Relaxed point defects in Ta2O5 (C2/c)

Each is one defect in a periodic cell, named by the atoms that it adds and removes. Nearby atoms may have rearranged, and its site needn't be the most stable one. Unless it was free, the lattice is the bulk crystal's, which may come from another functional.

One interstitial Hf atom (HfO50Ta20, charge +4), loosely relaxed in r2SCAN:
71
Lattice="6.4098 -7.3002 0.0262 -7.7545 -2.4334 5.342 -5.0652 -7.3002 -5.3944" pbc="T T T"
Ta -0.821 -13.47 -4.117
O -5.375 -6.713 -4.059
Ta -3.584 -10.904 -4.012
Ta -3.512 -6.34 -3.88
O -1.787 -14.956 -3.367
O -1.735 -10.07 -3.404
O -4.246 -9.4 -2.922
O 2.137 -11.884 -2.809
O -0.736 -12.386 -2.616
O -7.151 -10.02 -2.555
O -0.778 -7.541 -2.561
O -3.266 -11.815 -2.064
O 3.133 -9.345 -1.987
O -3.265 -6.937 -1.991
Ta -7.817 -8.535 -1.476
Ta -4.16 -13.365 -1.4
Ta -1.403 -10.912 -1.447
O 0.384 -10.237 -1.354
O -6.063 -7.786 -1.386
Ta -1.387 -6.004 -1.434
Ta -4.302 -8.527 -1.288
O 0.364 -5.3 -1.322
O -6.092 -12.821 -1.21
Ta 2.103 -6.064 -1.191
Ta 2.175 -10.863 -1.139
O -8.819 -11.813 -0.772
O -2.515 -14.257 -0.729
O -2.43 -9.37 -0.73
O 3.993 -6.929 -0.685
O -2.418 -4.485 -0.696
O -4.952 -10.029 -0.223
O 1.474 -7.59 -0.156
O -4.963 -5.158 -0.234
O 1.48 -2.739 -0.229
O -4.968 -14.881 -0.038
O -7.87 -14.261 0.08
O -1.571 -11.907 0.106
O -7.842 -9.443 0.128
O -1.385 -6.985 0.138
O -1.39 -2.132 0.169
O -10.337 -10.171 0.592
O -3.938 -7.662 0.641
O -4.187 -12.548 0.703
O 2.493 -5.209 0.679
O -3.923 -2.789 0.668
Hf -6.204 -13.493 0.826
Ta -8.521 -10.918 1.216
Ta -2.039 -8.476 1.171
O -6.806 -6.83 1.25
Ta -8.553 -6.101 1.223
Ta -2.012 -3.645 1.239
O -0.318 -9.301 1.283
Ta -5.036 -6.15 1.3
O -6.687 -11.629 1.365
Ta 1.421 -8.574 1.426
O -0.279 -4.386 1.385
Ta -4.824 -10.721 1.479
O -3.096 -5.211 1.918
O -3.075 -10.058 1.977
O -9.557 -7.67 1.964
O -5.618 -4.627 2.416
O -5.689 -9.362 2.487
O 0.722 -7.048 2.483
O -2.08 -7.594 2.794
O -8.549 -5.128 2.778
O -4.624 -6.956 3.307
O -4.61 -2.092 3.317
Ta -2.897 -6.056 3.686
Ta -2.715 -10.914 3.955
O -0.953 -10.233 4.014
Ta -5.6 -3.685 3.983

One interstitial Hf atom (HfO50Ta20, charge +2), loosely relaxed in r2SCAN:
71
Lattice="6.4098 -7.3002 0.0262 -7.7545 -2.4334 5.342 -5.0652 -7.3002 -5.3944" pbc="T T T"
Ta -0.815 -13.462 -4.127
O -5.371 -6.697 -4.091
Ta -3.602 -10.919 -3.983
Ta -3.518 -6.273 -3.875
O -1.775 -14.959 -3.379
O -1.758 -10.071 -3.396
O -4.274 -9.416 -2.907
O 2.159 -11.902 -2.796
O -0.731 -12.399 -2.607
O -7.159 -10.022 -2.571
O -0.753 -7.535 -2.557
O -3.264 -11.813 -2.054
O 3.142 -9.338 -1.978
O -3.248 -6.97 -1.983
Ta -1.431 -10.925 -1.468
Ta -7.805 -8.535 -1.471
Ta -4.167 -13.417 -1.374
O 0.344 -10.207 -1.351
O -6.06 -7.776 -1.395
Ta -1.413 -6.013 -1.434
O -6.093 -12.773 -1.285
Ta -4.294 -8.521 -1.283
O 0.352 -5.313 -1.319
Ta 2.124 -10.842 -1.159
Ta 2.103 -6.031 -1.196
O -2.435 -14.244 -0.754
O -8.825 -11.813 -0.763
O -2.444 -9.362 -0.721
O 3.998 -6.926 -0.69
O -2.431 -4.486 -0.711
O -4.971 -10.024 -0.211
O 1.48 -7.587 -0.158
O -4.993 -5.133 -0.219
O 1.469 -2.736 -0.201
O -4.878 -14.925 -0.146
O -7.858 -14.265 0.078
O -1.561 -11.892 0.117
O -7.81 -9.454 0.132
O -1.401 -6.991 0.14
O -1.397 -2.143 0.162
O -10.326 -10.188 0.631
O -3.958 -7.657 0.645
O -4.156 -12.548 0.708
O 2.494 -5.207 0.691
O -3.916 -2.795 0.667
Hf -6.138 -13.526 0.756
Ta -8.529 -10.916 1.221
Ta -2.042 -8.5 1.17
Ta -8.532 -6.083 1.218
Ta -2.033 -3.666 1.229
O -0.321 -9.295 1.299
O -6.795 -6.821 1.27
Ta -5.015 -6.127 1.32
O -6.693 -11.69 1.406
Ta 1.433 -8.562 1.423
O -0.294 -4.409 1.369
Ta -4.854 -10.743 1.478
O -3.136 -5.219 1.878
O -3.089 -10.063 1.978
O -9.538 -7.652 1.952
O -5.683 -9.374 2.502
O 0.734 -7.05 2.458
O -5.629 -4.612 2.455
O -2.108 -7.585 2.782
O -8.529 -5.132 2.796
O -4.65 -6.949 3.313
O -4.607 -2.091 3.332
Ta -2.872 -6.028 3.696
Ta -2.73 -10.923 3.952
O -0.966 -10.224 4.016
Ta -5.61 -3.667 4.027

One interstitial Hf atom (HfO50Ta20, charge +3, atomic moments summing to 0.8 μB), loosely relaxed in r2SCAN:
71
Lattice="6.4098 -7.3002 0.0262 -7.7545 -2.4334 5.342 -5.0652 -7.3002 -5.3944" pbc="T T T"
Ta -0.708 -13.364 -4.082
Ta -3.737 -10.957 -3.952
O -5.353 -6.79 -4.042
Ta -3.601 -6.072 -3.999
O -1.785 -14.928 -3.412
O -1.828 -10.132 -3.357
O 2.242 -11.854 -2.865
O -4.336 -9.46 -2.846
O -0.805 -7.555 -2.693
O -7.201 -10.004 -2.566
O -0.742 -12.435 -2.492
O -3.295 -11.805 -2.009
O 3.104 -9.338 -1.981
O -3.273 -6.931 -2.017
Ta -7.893 -8.427 -1.604
O 0.324 -5.465 -1.516
Ta -4.3 -13.382 -1.357
O -6.076 -12.647 -1.379
Ta -1.444 -10.913 -1.449
O 0.321 -10.186 -1.41
O -6.12 -7.79 -1.365
Ta 2.085 -10.894 -1.279
Ta -4.323 -8.49 -1.27
Ta -1.566 -6.085 -1.349
Ta 2.204 -5.959 -1.031
O -8.875 -11.814 -0.789
O -2.452 -14.196 -0.733
O -2.485 -9.368 -0.712
O -2.47 -4.503 -0.702
O 3.974 -6.915 -0.633
O -4.942 -14.869 -0.203
O 1.427 -7.562 -0.166
O -4.977 -5.123 -0.218
O -5.014 -9.926 -0.099
O 1.45 -2.694 -0.136
O -7.857 -14.285 0.141
O -7.889 -9.426 0.079
O -1.39 -11.785 0.193
O -1.427 -7.035 0.178
O -1.443 -2.13 0.167
O -10.366 -10.096 0.608
O -3.971 -2.784 0.635
O -3.985 -12.509 0.659
O -3.972 -7.614 0.663
O 2.48 -5.182 0.79
Ta -8.689 -11.178 1.08
Ta -2.147 -8.577 1.246
Ta -8.61 -5.885 1.176
Ta -2.128 -3.619 1.234
O -6.808 -11.535 1.308
O -0.37 -9.268 1.304
O -6.779 -6.774 1.264
O -0.39 -4.43 1.289
Ta -4.974 -10.988 1.426
Ta 1.385 -8.553 1.384
Ta -4.893 -5.997 1.39
Hf -7.259 -8.642 1.806
O -9.325 -7.673 1.88
O -3.152 -10.087 1.989
O -3.148 -5.208 1.971
O 0.746 -7.029 2.479
O -5.709 -4.583 2.474
O -5.589 -9.403 2.555
O -2.122 -7.594 2.824
O -8.56 -5.126 2.833
O -4.656 -2.082 3.315
O -4.646 -6.926 3.35
Ta -2.743 -6.11 3.9
Ta -2.81 -10.904 3.961
O -1.042 -10.185 4.007
Ta -5.707 -3.611 4.044
